Relaxed surfaces of La2GaN3 (C2/c)

Miller indices refer to the conventional cell with roughly a = 5.8 Å, b = 10.9 Å, c = 12.2 Å, beta = 91.0°. A slab's termination, or an adsorbate's site, needn't be the most stable one. Unless it was free, the lattice is the bulk crystal's, which may come from another functional.

A (100) slab (16 Ga, 32 La and 48 N atoms), relaxed in r2SCAN with the first 44 atoms held:
96
Lattice="10.9315 0 0 0 11.9931 0 0 0 27.0467" pbc="T T F"
N 7.402 4.207 11.665
N 3.53 10.204 11.665
N 9.833 0.095 11.913
N 1.099 6.091 11.913
Ga 5.483 3.791 11.988
La 2.261 3.93 12.038
La 9.78 4.843 12.035
Ga 5.449 9.788 11.988
La 8.671 9.927 12.038
La 1.151 10.839 12.035
La 4.315 0.634 12.16
La 7.727 1.547 12.157
Ga 0.017 1.685 12.207
La 6.617 6.63 12.16
La 3.205 7.543 12.157
Ga 10.915 7.682 12.207
N 4.367 5.382 12.282
N 6.564 11.378 12.282
N 1.936 1.269 12.53
N 8.995 7.266 12.53
N 5.546 2.652 13.523
N 9.858 2.652 13.523
N 1.074 8.648 13.523
N 5.385 8.648 13.523
N 1.936 4.034 14.516
N 8.995 10.03 14.516
Ga 0.017 3.618 14.84
N 6.564 5.918 14.764
Ga 10.915 9.614 14.84
N 4.367 11.914 14.764
La 7.727 3.757 14.889
La 4.315 4.669 14.887
La 3.205 9.753 14.889
La 6.617 10.666 14.887
La 9.78 0.46 15.012
La 2.261 1.373 15.009
La 1.151 6.457 15.012
La 8.671 7.37 15.009
Ga 5.483 1.512 15.059
N 9.833 5.209 15.134
Ga 5.449 7.509 15.059
N 1.099 11.205 15.134
N 7.402 1.096 15.382
N 3.53 7.093 15.382
N 1.275 8.952 8.113
N 5.77 3.46 8.198
N 2.024 4.19 8.925
N 9.015 10.42 9.007
N 4.467 0.281 9.072
La 4.31 4.886 9.113
La 1.267 6.98 9.142
Ga 0.021 9.958 9.088
La 3.116 10.106 9.055
La 7.746 4.074 9.157
Ga 5.533 1.921 9.253
Ga 0.233 4.163 9.334
N 9.928 5.599 9.32
La 6.717 11.139 9.3
La 9.848 0.676 9.445
La 2.456 1.688 9.366
N 6.686 6.28 9.389
La 8.732 7.722 9.398
Ga 5.5 7.705 9.55
N 3.655 7.578 9.628
N 1.125 11.61 9.588
N 7.433 1.36 9.761
N 10.768 2.811 10.596
N 6.533 8.932 10.573
N 4.322 2.772 10.732
N 10.727 8.827 10.706
N 0.205 2.473 16.341
N 6.61 8.528 16.315
N 4.399 2.368 16.474
N 0.163 8.488 16.45
N 3.498 9.939 17.286
N 7.276 3.722 17.419
Ga 5.431 3.595 17.497
N 9.807 11.683 17.458
La 2.199 3.578 17.649
La 1.083 10.624 17.601
La 4.214 0.161 17.747
N 4.246 5.02 17.657
N 1.004 5.701 17.727
Ga 10.698 7.137 17.713
La 8.475 9.612 17.681
Ga 5.399 9.379 17.793
La 9.665 4.32 17.905
La 6.621 6.413 17.933
La 3.186 7.226 17.89
N 1.917 0.88 18.04
La 7.816 1.194 17.992
Ga 10.91 1.342 17.959
N 6.465 11.019 17.975
N 8.907 7.11 18.122
N 5.161 7.84 18.849
N 9.656 2.348 18.933
